Relaxed point defects in CsMg4Sb3 (P4/mmm)

Each is one defect in a periodic cell, named by the atoms that it adds and removes. Nearby atoms may have rearranged, and its site needn't be the most stable one. Unless it was free, the lattice is the bulk crystal's, which may come from another functional.

Sb in place of one Cs atom (Cs5Mg24Sb19, charge -3, atomic moments summing to 0.4 μB), relaxed in r2SCAN+rVV10:
48
Lattice="-4.7137 9.4274 0 0 -4.7137 -11.395 -9.4274 -9.4274 0" pbc="T T T"
Cs -9.751 -4.71 -11.373
Cs -4.738 0.261 -11.393
Sb -4.425 4.519 -10.118
Sb -11.684 -7.23 -9.088
Sb -2.477 -2.166 -9.142
Sb -11.574 -2.054 -9.055
Sb -7.328 2.095 -9.054
Sb -7.122 -7.008 -9.02
Sb -7.061 -2.341 -9.024
Mg -1.944 -4.758 -8.24
Mg -9.377 -11.913 -7.916
Mg -11.941 -4.644 -7.914
Mg -4.766 2.435 -7.846
Mg -9.45 -7.086 -7.465
Mg -7.092 -4.68 -7.504
Mg -4.692 -2.361 -7.493
Mg -7.032 -9.323 -7.404
Mg -4.78 -7.078 -7.425
Mg -9.397 -2.273 -7.439
Mg -7.119 -0.048 -7.396
Mg -2.337 -0.014 -7.405
Sb -9.477 -4.695 -5.75
Sb -4.756 4.74 -5.798
Sb -9.391 -9.471 -5.65
Sb -4.711 -4.711 -5.724
Sb -4.735 0.015 -5.673
Sb -9.43 0.003 -5.525
Mg -11.826 -4.729 -4.004
Mg -7.061 -4.715 -3.968
Mg -4.71 2.408 -3.965
Mg -7.054 4.733 -3.978
Mg -9.428 -7.081 -3.902
Mg -4.721 -2.378 -3.911
Mg -2.341 -0.004 -3.855
Mg -4.71 7.028 -3.887
Mg -9.441 -2.408 -3.837
Mg -11.816 -0.047 -3.75
Mg -7.057 0.011 -3.777
Mg -9.403 2.393 -3.837
Sb -7.072 -7.032 -2.36
Sb -2.374 -2.38 -2.372
Sb -2.371 2.38 -2.394
Sb -11.784 -2.47 -2.33
Sb -7.061 -2.399 -2.317
Sb -7.019 2.413 -2.323
Cs -9.414 -4.887 -0.018
Cs -4.722 -4.7 -0.031
Cs -4.576 0.022 -0.008

Sb in place of one Mg atom (Cs6Mg23Sb19, charge +1), relaxed in r2SCAN+rVV10:
48
Lattice="-4.7137 9.4274 0 0 -4.7137 -11.395 -9.4274 -9.4274 0" pbc="T T T"
Sb -11.798 -7.041 -9.105
Sb -7.081 -7.039 -9.094
Sb -11.826 -2.324 -9.098
Sb -7.1 -2.345 -9.057
Sb -2.355 -2.336 -9.139
Sb -7.085 2.361 -9.101
Mg -9.432 -6.997 -7.56
Mg -4.727 2.305 -7.562
Mg -7.073 -9.332 -7.499
Mg -4.718 -7.06 -7.548
Mg -11.799 -4.76 -7.489
Mg -2.352 -4.773 -7.516
Mg -7.073 -4.714 -7.516
Mg -4.738 -2.37 -7.465
Mg -7.082 0.02 -7.527
Mg -2.352 0.08 -7.513
Sb -9.458 -11.755 -7.386
Mg -9.423 -2.333 -7.431
Sb -9.433 -4.676 -5.691
Sb -4.694 -4.732 -5.713
Sb -9.434 0.023 -5.706
Sb -4.7 -0.049 -5.717
Sb -9.42 -9.193 -5.64
Sb -4.705 4.492 -5.646
Mg -11.793 -4.741 -3.858
Mg -7.044 -4.715 -3.881
Mg -9.421 -2.352 -3.879
Mg -4.689 -2.379 -3.893
Mg -11.774 0.016 -3.86
Mg -7.067 -0.025 -3.894
Mg -2.338 -0.007 -3.869
Mg -9.409 2.35 -3.879
Mg -7.056 4.673 -3.872
Mg -4.7 7.058 -3.94
Mg -9.412 -6.956 -3.786
Mg -4.699 2.228 -3.827
Sb -11.79 -2.366 -2.375
Sb -7.045 -2.372 -2.359
Sb -2.318 -2.384 -2.378
Sb -7.029 -7.064 -2.309
Sb -7.058 2.313 -2.331
Sb -2.352 2.33 -2.29
Cs -4.73 4.744 -0.053
Cs -9.426 -4.67 -0.029
Cs -4.677 -4.68 -0.043
Cs -9.41 -0.041 -0.041
Cs -4.75 -0.044 -0.03
Cs -4.709 9.386 -0.045

Cs in place of one Sb atom (Cs7Mg24Sb17, charge +2), relaxed in r2SCAN+rVV10:
48
Lattice="-4.7137 9.4274 0 0 -4.7137 -11.395 -9.4274 -9.4274 0" pbc="T T T"
Cs -4.715 -4.693 -11.384
Cs -11.827 -2.347 -10.338
Sb -2.196 -2.278 -9.053
Sb -7.091 2.366 -9.066
Sb -7.089 -7.32 -9.043
Sb -11.799 -6.789 -9.049
Sb -7.258 -2.406 -9.04
Mg -7.094 -4.819 -7.566
Mg -2.343 -4.692 -7.558
Mg -4.718 -2.348 -7.607
Mg -2.348 0.126 -7.576
Mg -9.441 -7.059 -7.518
Mg -4.714 -7.119 -7.532
Mg -7.097 -0.008 -7.543
Mg -4.737 2.417 -7.539
Mg -9.441 -11.758 -7.236
Mg -7.068 -9.51 -7.232
Mg -11.779 -4.599 -7.235
Mg -9.445 -2.386 -7.231
Sb -4.706 -4.718 -5.794
Sb -4.707 0.015 -5.784
Sb -9.469 -9.37 -5.64
Sb -9.39 -4.768 -5.616
Sb -9.385 0.009 -5.627
Sb -4.746 4.695 -5.636
Mg -4.696 -2.356 -4.002
Mg -7.012 -4.682 -3.927
Mg -11.774 0.01 -3.853
Mg -7.013 -0.005 -3.874
Mg -2.404 0.002 -3.896
Mg -4.716 2.333 -3.868
Mg -9.369 2.376 -3.901
Mg -7.089 4.695 -3.889
Mg -4.733 7.074 -3.853
Mg -9.451 -7.068 -3.789
Mg -11.805 -4.736 -3.814
Mg -9.391 -2.365 -3.811
Sb -7.022 -7.028 -2.427
Sb -6.976 -2.375 -2.369
Sb -2.391 -2.368 -2.401
Sb -11.797 -2.339 -2.348
Sb -7.052 2.346 -2.329
Sb -2.384 2.317 -2.301
Cs -9.73 -4.453 -0.129
Cs -4.457 -4.46 -0.148
Cs -0.288 -0.277 -0.137
Cs -9.126 -0.247 -0.124
Cs -4.741 4.679 0.001

Cs in place of one Sb atom (Cs7Mg24Sb17, charge +4), relaxed in r2SCAN+rVV10:
48
Lattice="-4.7137 9.4274 0 0 -4.7137 -11.395 -9.4274 -9.4274 0" pbc="T T T"
Cs -11.807 -2.361 -9.574
Sb -7.103 2.38 -9.271
Sb -7.013 -7.282 -9.207
Sb -11.844 -6.818 -9.214
Sb -7.202 -2.41 -9.118
Sb -2.312 -2.272 -9.122
Mg -9.422 -7.074 -7.793
Mg -6.999 -4.885 -7.681
Mg -2.426 -4.751 -7.696
Mg -7.043 0.065 -7.71
Mg -2.461 0.199 -7.705
Mg -4.831 2.415 -7.685
Mg -4.615 -7.092 -7.638
Mg -4.749 -2.352 -7.611
Mg -7.052 -8.831 -6.96
Mg -11.772 -5.34 -6.93
Mg -0.792 -2.273 -6.868
Mg -8.678 -2.414 -6.841
Sb -4.739 0.071 -5.855
Sb -4.72 -4.785 -5.811
Sb -9.452 -9.306 -5.682
Sb -9.395 0.015 -5.661
Sb -4.744 4.726 -5.721
Sb -9.358 -4.832 -5.649
Mg -4.709 -2.356 -4.107
Mg -2.431 0.049 -3.959
Mg -7 0.027 -3.902
Mg -4.733 2.358 -3.911
Mg -7.101 4.672 -3.929
Mg -6.994 -4.774 -3.843
Mg -11.805 -4.707 -3.756
Mg -9.396 2.357 -3.808
Mg -4.675 7.09 -3.803
Mg -9.408 -7.077 -3.68
Mg -9.433 -2.383 -3.745
Mg -11.761 0.01 -3.712
Sb -6.97 -2.374 -2.453
Sb -2.4 -2.348 -2.528
Sb -11.794 -2.353 -2.271
Sb -2.412 2.328 -2.336
Sb -7.031 2.353 -2.344
Sb -7.009 -7.072 -2.179
Cs -9.605 -4.575 -0.164
Cs -4.498 -4.529 -0.24
Cs -9.149 -0.16 -0.178
Cs -0.267 -0.161 -0.21
Cs -4.719 0.015 -0.103
Cs -4.765 4.668 -0.076

Cs in place of one Sb atom (Cs7Mg24Sb17, charge -2), loosely relaxed in r2SCAN+rVV10:
48
Lattice="-4.7137 9.4274 0 0 -4.7137 -11.395 -9.4274 -9.4274 0" pbc="T T T"
Cs -4.68 -4.654 -11.323
Cs -4.737 0.014 -11.301
Cs -11.332 -3.087 -10.407
Sb -11.773 -6.858 -8.98
Sb -7.061 -6.854 -9.036
Sb -7.329 -2.261 -8.969
Sb -2.436 -2.296 -9.032
Sb -7.109 2.43 -8.958
Mg -7.121 -9.564 -8.141
Mg -9.139 -11.649 -7.878
Mg -4.836 -2.322 -7.597
Mg -9.383 -7.022 -7.471
Mg -2.282 0.075 -7.547
Mg -4.71 2.428 -7.464
Mg -4.792 -7.064 -7.436
Mg -7.188 -4.576 -7.44
Mg -2.314 -4.599 -7.442
Mg -9.824 -2.18 -7.41
Mg -7.19 0.054 -7.431
Mg -11.884 -4.449 -7.265
Sb -9.377 -9.424 -5.72
Sb -4.708 -4.728 -5.677
Sb -4.716 0.016 -5.721
Sb -9.421 -4.786 -5.555
Sb -9.436 0.083 -5.55
Sb -4.797 4.595 -5.529
Mg -4.654 -2.362 -3.994
Mg -2.298 0.011 -3.956
Mg -4.699 7.07 -3.985
Mg -7.06 -4.785 -3.898
Mg -9.407 -2.361 -3.901
Mg -11.802 0.022 -3.882
Mg -7.069 0.024 -3.86
Mg -9.42 -7.129 -3.847
Mg -11.811 -4.765 -3.809
Mg -9.387 2.335 -3.751
Mg -4.748 2.304 -3.789
Mg -7.069 4.637 -3.772
Sb -6.96 -2.42 -2.435
Sb -2.342 -2.352 -2.398
Sb -7.072 -7.065 -2.288
Sb -11.793 -2.348 -2.35
Sb -2.361 2.293 -2.286
Sb -7.05 2.315 -2.166
Cs -8.948 -0.442 -0.254
Cs -9.609 -4.649 -0.06
Cs -0.271 -0.19 -0.057
Cs -4.617 -4.464 -0.012

Cs in place of one Sb atom (Cs7Mg24Sb17, charge -4), loosely relaxed in r2SCAN+rVV10:
48
Lattice="-4.7137 9.4274 0 0 -4.7137 -11.395 -9.4274 -9.4274 0" pbc="T T T"
Cs -9.381 -9.304 -11.381
Cs -9.563 -4.765 -11.31
Cs -13.993 -4.713 -11.336
Sb -7.376 2.617 -9.331
Sb -2.456 -1.833 -9.23
Sb -7.215 -2.437 -9.071
Sb -11.869 -2.234 -9.015
Sb -7.102 -6.902 -8.95
Sb -11.889 -6.668 -8.757
Mg -4.8 1.274 -8.804
Mg -2.669 -4.247 -7.936
Mg -7.293 0.089 -7.864
Mg -4.831 -1.714 -7.729
Mg -7.103 -9.329 -7.524
Mg -9.521 -2.389 -7.5
Mg -9.643 -11.794 -7.434
Mg -9.446 -6.884 -7.39
Mg -4.736 -6.942 -7.442
Mg -6.939 -4.582 -7.26
Mg -2.374 0.278 -7.293
Mg -12.113 -4.355 -6.957
Cs -5.474 3.032 -6.272
Sb -9.382 -9.315 -5.674
Sb -9.333 0.004 -5.714
Sb -4.37 -4.656 -5.638
Sb -9.374 -4.622 -5.604
Sb -4.516 -0.179 -5.285
Mg -4.704 6.458 -4.401
Mg -12.001 -4.89 -3.954
Mg -6.908 -4.701 -4.038
Mg -9.309 2.357 -3.952
Mg -9.337 -6.99 -3.899
Mg -11.794 -0.039 -3.881
Mg -9.424 -2.429 -3.755
Mg -6.982 -0.131 -3.831
Mg -2.115 -0.111 -3.674
Mg -4.482 -2.454 -3.637
Mg -6.798 4.626 -3.601
Mg -4.564 2.272 -3.336
Sb -6.944 -7.053 -2.406
Sb -11.859 -2.393 -2.415
Sb -7.011 -2.483 -2.289
Sb -2.122 -2.406 -2.152
Sb -7.146 2.135 -2.177
Sb -2.06 2.257 -2.125
Cs -4.709 4.562 -0.4
Cs -4.807 -0.043 -0.08
Cs -4.758 -4.711 -0.03

Cs in place of one Sb atom (Cs7Mg24Sb17, charge +3, atomic moments summing to 0.2 μB), relaxed in r2SCAN+rVV10:
48
Lattice="-4.7137 9.4274 0 0 -4.7137 -11.395 -9.4274 -9.4274 0" pbc="T T T"
Cs -12.019 -2.36 -10.111
Sb -7.062 -7.293 -9.099
Sb -11.8 -6.788 -9.111
Sb -7.232 -2.409 -9.066
Sb -2.271 -2.267 -9.095
Sb -7.094 2.355 -9.142
Mg -9.423 -7.062 -7.589
Mg -4.677 -7.105 -7.567
Mg -7.058 -4.828 -7.585
Mg -2.395 -4.731 -7.625
Mg -4.748 -2.348 -7.591
Mg -7.08 0.009 -7.589
Mg -2.403 0.174 -7.627
Mg -4.762 2.425 -7.603
Mg -9.283 -2.407 -7.181
Mg -7.034 -9.251 -7.134
Mg -11.722 -4.833 -7.138
Mg -0.441 -2.298 -7.05
Sb -4.705 -4.743 -5.794
Sb -4.708 0.039 -5.812
Sb -9.439 -9.348 -5.655
Sb -4.715 4.718 -5.687
Sb -9.344 -4.797 -5.605
Sb -9.371 0.004 -5.634
Mg -4.696 -2.356 -4.038
Mg -6.979 -4.715 -3.863
Mg -6.985 0.002 -3.878
Mg -2.409 0.007 -3.917
Mg -4.702 2.34 -3.897
Mg -9.363 2.368 -3.87
Mg -7.083 4.691 -3.919
Mg -11.779 -4.732 -3.793
Mg -9.371 -2.374 -3.798
Mg -11.741 0 -3.792
Mg -4.692 7.071 -3.811
Mg -9.413 -7.074 -3.722
Sb -2.391 -2.371 -2.452
Sb -6.96 -2.368 -2.379
Sb -7.021 2.355 -2.352
Sb -6.991 -7.061 -2.319
Sb -11.769 -2.351 -2.32
Sb -2.383 2.313 -2.31
Cs -4.477 -4.521 -0.166
Cs -9.69 -4.449 -0.153
Cs -0.294 -0.28 -0.187
Cs -9.138 -0.18 -0.144
Cs -4.72 0.005 -0.032
Cs -4.76 4.677 -0.037

Cs in place of one Sb atom (Cs7Mg24Sb17, charge +1, atomic moments summing to 0.2 μB), relaxed in r2SCAN+rVV10:
48
Lattice="-4.7137 9.4274 0 0 -4.7137 -11.395 -9.4274 -9.4274 0" pbc="T T T"
Cs -4.709 -4.695 -11.372
Cs -4.736 -0.019 -11.379
Cs -11.716 -2.368 -10.344
Sb -7.182 -2.408 -9.058
Sb -2.299 -2.275 -9.073
Sb -7.096 -7.352 -9.006
Sb -11.794 -6.751 -9.01
Sb -7.092 2.372 -9.033
Mg -7.089 -4.819 -7.56
Mg -4.727 -2.347 -7.603
Mg -2.355 0.124 -7.572
Mg -9.442 -7.059 -7.475
Mg -4.727 -7.141 -7.5
Mg -2.358 -4.669 -7.539
Mg -7.086 -0.019 -7.531
Mg -4.728 2.444 -7.506
Mg -9.436 -11.769 -7.388
Mg -7.06 -9.684 -7.292
Mg -11.803 -4.438 -7.277
Mg -9.437 -2.371 -7.344
Sb -4.71 -4.725 -5.767
Sb -4.708 0.024 -5.762
Sb -9.474 -9.39 -5.65
Sb -9.395 -4.75 -5.624
Sb -9.375 0.01 -5.617
Sb -4.767 4.699 -5.619
Mg -4.694 -2.356 -3.997
Mg -7.031 -4.694 -3.929
Mg -11.781 0.007 -3.888
Mg -7.026 0.002 -3.86
Mg -2.39 0.014 -3.895
Mg -4.73 2.347 -3.857
Mg -9.37 2.361 -3.882
Mg -7.082 4.685 -3.866
Mg -4.739 7.077 -3.883
Mg -9.462 -7.071 -3.827
Mg -11.809 -4.732 -3.839
Mg -9.388 -2.365 -3.837
Sb -7.05 -7.046 -2.437
Sb -6.978 -2.383 -2.368
Sb -2.386 -2.36 -2.398
Sb -11.798 -2.337 -2.362
Sb -7.056 2.341 -2.293
Sb -2.385 2.334 -2.302
Cs -9.723 -4.488 -0.091
Cs -4.459 -4.456 -0.114
Cs -9.112 -0.267 -0.095
Cs -0.269 -0.238 -0.108

Cs in place of one Sb atom (Cs7Mg24Sb17, charge -1, atomic moments summing to 0.2 μB), relaxed in r2SCAN+rVV10:
48
Lattice="-4.7137 9.4274 0 0 -4.7137 -11.395 -9.4274 -9.4274 0" pbc="T T T"
Cs -4.692 -4.672 -11.342
Cs -4.728 0.03 -11.337
Cs -11.332 -2.898 -10.374
Sb -2.456 -2.288 -9.056
Sb -7.078 -7.08 -9.003
Sb -11.78 -6.851 -9.007
Sb -7.262 -2.321 -9.017
Sb -7.105 2.413 -8.981
Mg -9.278 -11.777 -7.799
Mg -7.048 -9.695 -7.758
Mg -4.821 -2.327 -7.572
Mg -2.331 0.082 -7.557
Mg -9.422 -7.036 -7.472
Mg -7.153 -4.684 -7.511
Mg -2.35 -4.619 -7.478
Mg -7.157 0.027 -7.468
Mg -4.715 2.45 -7.482
Mg -4.763 -7.091 -7.443
Mg -9.632 -2.249 -7.384
Mg -11.897 -4.458 -7.326
Sb -9.411 -9.43 -5.728
Sb -4.715 -4.718 -5.704
Sb -4.726 0.033 -5.729
Sb -9.443 -4.724 -5.616
Sb -9.401 0.08 -5.551
Sb -4.799 4.668 -5.565
Mg -4.663 -2.351 -3.992
Mg -9.457 -7.09 -3.895
Mg -7.071 -4.735 -3.94
Mg -9.399 -2.342 -3.866
Mg -11.798 0.023 -3.902
Mg -2.334 0.017 -3.945
Mg -4.716 7.084 -3.933
Mg -11.819 -4.731 -3.83
Mg -7.054 0.038 -3.836
Mg -9.383 2.352 -3.763
Mg -4.749 2.35 -3.811
Mg -7.07 4.67 -3.79
Sb -7.107 -7.036 -2.37
Sb -6.959 -2.409 -2.416
Sb -2.359 -2.336 -2.38
Sb -11.789 -2.331 -2.341
Sb -2.366 2.319 -2.313
Sb -7.05 2.343 -2.183
Cs -8.932 -0.456 -0.161
Cs -0.269 -0.168 -0.052
Cs -9.606 -4.636 -0.029
Cs -4.578 -4.443 -0.022

Cs in place of one Sb atom (Cs7Mg24Sb17, charge -3, atomic moments summing to 0.2 μB), loosely relaxed in r2SCAN+rVV10:
48
Lattice="-4.7137 9.4274 0 0 -4.7137 -11.395 -9.4274 -9.4274 0" pbc="T T T"
Cs -9.352 -9.317 -11.365
Cs -13.958 -4.738 -11.317
Cs -9.554 -4.748 -11.314
Sb -7.374 2.597 -9.352
Sb -2.469 -1.808 -9.222
Sb -7.223 -2.425 -9.094
Sb -7.128 -6.916 -8.979
Sb -11.888 -2.267 -8.977
Sb -11.92 -6.65 -8.69
Mg -4.8 1.267 -8.743
Mg -2.746 -4.26 -8.029
Mg -7.319 0.082 -7.878
Mg -4.844 -1.745 -7.71
Mg -7.106 -9.337 -7.537
Mg -4.762 -6.954 -7.487
Mg -9.529 -2.398 -7.502
Mg -9.68 -11.802 -7.432
Mg -9.447 -6.892 -7.384
Mg -6.979 -4.593 -7.333
Mg -2.346 0.284 -7.276
Mg -12.167 -4.361 -6.905
Cs -5.631 3.073 -6.201
Sb -9.356 -9.316 -5.671
Sb -4.467 -4.638 -5.683
Sb -9.333 0.01 -5.73
Sb -9.359 -4.627 -5.593
Sb -4.495 -0.141 -5.313
Mg -4.624 6.517 -4.386
Mg -6.923 -4.692 -3.976
Mg -9.321 2.353 -3.98
Mg -9.314 -7.008 -3.882
Mg -11.924 -4.91 -3.858
Mg -6.976 -0.127 -3.874
Mg -11.769 -0.043 -3.878
Mg -9.392 -2.413 -3.75
Mg -4.479 -2.414 -3.661
Mg -2.076 -0.094 -3.699
Mg -6.926 4.671 -3.606
Mg -4.458 2.153 -3.365
Sb -6.923 -7.064 -2.394
Sb -11.814 -2.389 -2.391
Sb -6.98 -2.446 -2.279
Sb -7.083 2.187 -2.273
Sb -2.056 -2.416 -2.213
Sb -2.013 2.232 -2.068
Cs -4.716 4.566 -0.379
Cs -4.821 -0.029 -0.084
Cs -4.775 -4.751 -0.022

One interstitial Mg atom (Cs12Mg49Sb36, charge +2), relaxed in r2SCAN+rVV10:
97
Lattice="-4.7137 -14.1412 0 -9.4274 4.7137 11.395 -9.4274 -4.7137 -11.395" pbc="T T T"
Sb -11.786 -11.717 -9.104
Sb -11.792 -7.077 -9.075
Sb -11.783 -16.494 -8.763
Mg -14.162 -11.743 -7.552
Mg -9.415 -11.747 -7.558
Mg -9.44 -7.106 -7.561
Mg -11.832 -4.726 -7.552
Mg -14.319 -16.495 -7.535
Mg -11.788 -13.962 -7.535
Mg -11.801 -9.401 -7.496
Mg -7.07 -4.887 -7.542
Sb -14.131 -14.152 -5.695
Sb -9.438 -14.151 -5.696
Sb -14.154 -9.434 -5.699
Sb -9.426 -9.429 -5.698
Sb -14.142 -4.725 -5.7
Sb -9.413 -4.706 -5.697
Mg -7.068 -2.356 -5.697
Mg -11.783 -13.967 -3.852
Mg -18.857 -11.774 -3.869
Mg -7.053 -9.457 -3.898
Mg -16.51 -9.425 -3.869
Mg -11.796 -9.404 -3.902
Mg -14.156 -7.078 -3.871
Mg -7.065 -4.894 -3.86
Mg -16.498 -4.723 -3.858
Mg -14.176 -2.358 -3.903
Mg -9.603 -2.358 -3.855
Mg -4.534 -2.361 -3.86
Mg -16.541 -14.124 -3.837
Mg -14.161 -11.745 -3.839
Mg -9.412 -11.75 -3.833
Mg -9.438 -7.11 -3.836
Mg -11.828 -4.73 -3.846
Sb -7.069 -2.361 -2.633
Sb -16.506 -11.775 -2.315
Sb -7.06 -11.781 -2.319
Sb -11.787 -11.714 -2.291
Sb -16.5 -7.076 -2.328
Sb -11.794 -7.078 -2.328
Sb -7.068 -7.14 -2.29
Sb -16.498 -2.358 -2.326
Sb -11.855 -2.359 -2.295
Cs -14.141 -14.135 0.001
Cs -9.43 -14.137 0
Cs -18.832 -9.41 -0.006
Cs -14.135 -9.392 0.007
Cs -9.449 -9.409 0.023
Cs -4.712 -9.431 0.01
Cs -18.832 -4.733 -0.021
Cs -14.145 -4.749 -0.006
Cs -9.448 -4.731 0.006
Cs -4.714 -4.711 -0.009
Cs -18.85 -0.004 0.001
Cs -14.139 -0.007 0
Sb -16.426 -11.782 2.295
Sb -11.785 -11.783 2.327
Sb -7.142 -11.782 2.297
Sb -16.487 -7.065 2.329
Sb -11.78 -7.063 2.328
Sb -7.078 -7.062 2.319
Sb -16.493 -2.425 2.29
Sb -11.775 -2.367 2.315
Sb -7.073 -2.363 2.309
Mg -16.452 -9.412 3.847
Mg -7.118 -9.406 3.844
Mg -14.119 -2.396 3.839
Mg -11.739 -0.018 3.837
Mg -18.677 -11.784 3.855
Mg -14.105 -11.784 3.904
Mg -9.466 -11.781 3.905
Mg -11.782 -9.418 3.857
Mg -14.125 -7.063 3.871
Mg -9.435 -7.058 3.876
Mg -16.484 -4.737 3.901
Mg -11.771 -4.716 3.871
Mg -7.086 -4.708 3.867
Mg -9.424 -2.367 3.869
Mg -4.729 -2.362 3.865
Mg -7.075 -0.004 3.852
Sb -14.138 -9.416 5.7
Sb -9.425 -9.416 5.702
Sb -14.127 -4.706 5.7
Sb -9.426 -4.714 5.698
Sb -14.149 0.011 5.694
Sb -9.428 -0.012 5.695
Mg -11.778 -9.423 7.544
Mg -14.124 -7.066 7.531
Mg -11.767 -4.72 7.528
Mg -9.418 -2.37 7.52
Mg -9.388 2.354 7.49
Mg -16.448 -9.416 7.552
Mg -14.119 -2.398 7.553
Mg -11.735 -0.022 7.553
Sb -11.78 -7.064 9.087
Sb -11.776 -2.367 9.076
Sb -11.712 2.355 9.098

One Mg vacancy (Cs12Mg47Sb36, charge -2), relaxed in r2SCAN+rVV10:
95
Lattice="-4.7137 -14.1412 0 -9.4274 4.7137 11.395 -9.4274 -4.7137 -11.395" pbc="T T T"
Cs -14.141 -18.788 -11.36
Sb -11.815 -11.817 -9.049
Sb -11.755 -7.037 -9.05
Mg -11.945 -14.291 -7.577
Mg -11.787 -9.425 -7.565
Mg -11.622 -4.558 -7.575
Mg -7.235 -4.568 -7.574
Mg -14.138 -11.791 -7.464
Mg -9.474 -11.836 -7.517
Mg -9.436 -7.065 -7.463
Sb -9.455 -14.176 -5.727
Sb -14.141 -14.082 -5.666
Sb -9.437 -9.467 -5.703
Sb -14.133 -9.388 -5.703
Sb -9.427 -4.781 -5.662
Sb -14.118 -4.685 -5.728
Mg -9.426 -2.362 -4.026
Mg -16.466 -14.126 -3.9
Mg -11.814 -14.136 -3.898
Mg -18.846 -11.797 -3.921
Mg -14.139 -11.79 -3.898
Mg -9.435 -11.817 -3.906
Mg -16.489 -9.417 -3.893
Mg -11.784 -9.43 -3.874
Mg -7.075 -9.444 -3.894
Mg -9.427 -7.074 -3.888
Mg -14.131 -7.043 -3.904
Mg -16.471 -4.703 -3.922
Mg -11.753 -4.728 -3.895
Mg -7.098 -4.74 -3.896
Mg -14.115 -2.354 -3.906
Mg -4.738 -2.367 -3.905
Sb -7.066 -11.809 -2.379
Sb -16.501 -7.05 -2.365
Sb -16.495 -2.351 -2.367
Sb -11.757 -2.352 -2.373
Sb -7.097 -2.365 -2.375
Sb -16.517 -11.762 -2.347
Sb -11.774 -11.781 -2.335
Sb -11.796 -7.078 -2.329
Sb -7.051 -7.1 -2.339
Cs -18.879 -14.111 -0.007
Cs -14.142 -14.141 -0.032
Cs -9.408 -14.124 -0.008
Cs -18.892 -9.453 -0.002
Cs -9.402 -9.458 0.002
Cs -4.709 -9.503 0.042
Cs -14.149 -9.436 -0.016
Cs -18.873 -4.701 -0.012
Cs -14.151 -4.695 -0.022
Cs -9.412 -4.723 -0.025
Cs -4.704 -4.719 -0.008
Sb -21.184 -11.791 2.212
Sb -7.105 -11.783 2.208
Sb -16.467 -11.789 2.313
Sb -11.82 -11.781 2.315
Sb -16.522 -7.089 2.333
Sb -11.772 -7.078 2.332
Sb -7.038 -7.095 2.349
Sb -11.798 -2.351 2.331
Sb -16.535 -2.335 2.345
Sb -7.052 -2.339 2.333
Mg -18.906 -11.789 3.739
Mg -9.383 -11.781 3.737
Mg -6.912 -9.575 3.818
Mg -14.15 -7.08 3.85
Mg -16.53 -4.71 3.844
Mg -7.045 -4.715 3.845
Mg -9.424 -2.347 3.85
Mg -14.146 -11.785 3.855
Mg -16.524 -9.45 3.87
Mg -11.77 -9.443 3.87
Mg -9.388 -7.11 3.864
Mg -11.788 -4.713 3.859
Mg -14.186 -2.318 3.862
Mg -4.672 -2.303 3.874
Mg -11.807 0.017 3.87
Mg -7.054 0.024 3.871
Sb -14.144 -9.433 5.672
Sb -9.401 -9.442 5.663
Sb -14.15 -4.716 5.663
Sb -9.42 -4.71 5.666
Sb -14.165 0.008 5.666
Sb -9.428 -0.001 5.676
Mg -16.522 -9.445 7.47
Mg -11.758 -9.436 7.466
Mg -14.145 -7.084 7.476
Mg -11.784 -4.716 7.48
Mg -14.149 -2.352 7.482
Mg -9.425 -2.35 7.49
Mg -11.808 -0.001 7.472
Mg -9.427 2.354 7.5
Sb -11.787 -7.076 9.001
Sb -11.788 -2.359 9.021
Sb -11.788 2.351 9.026
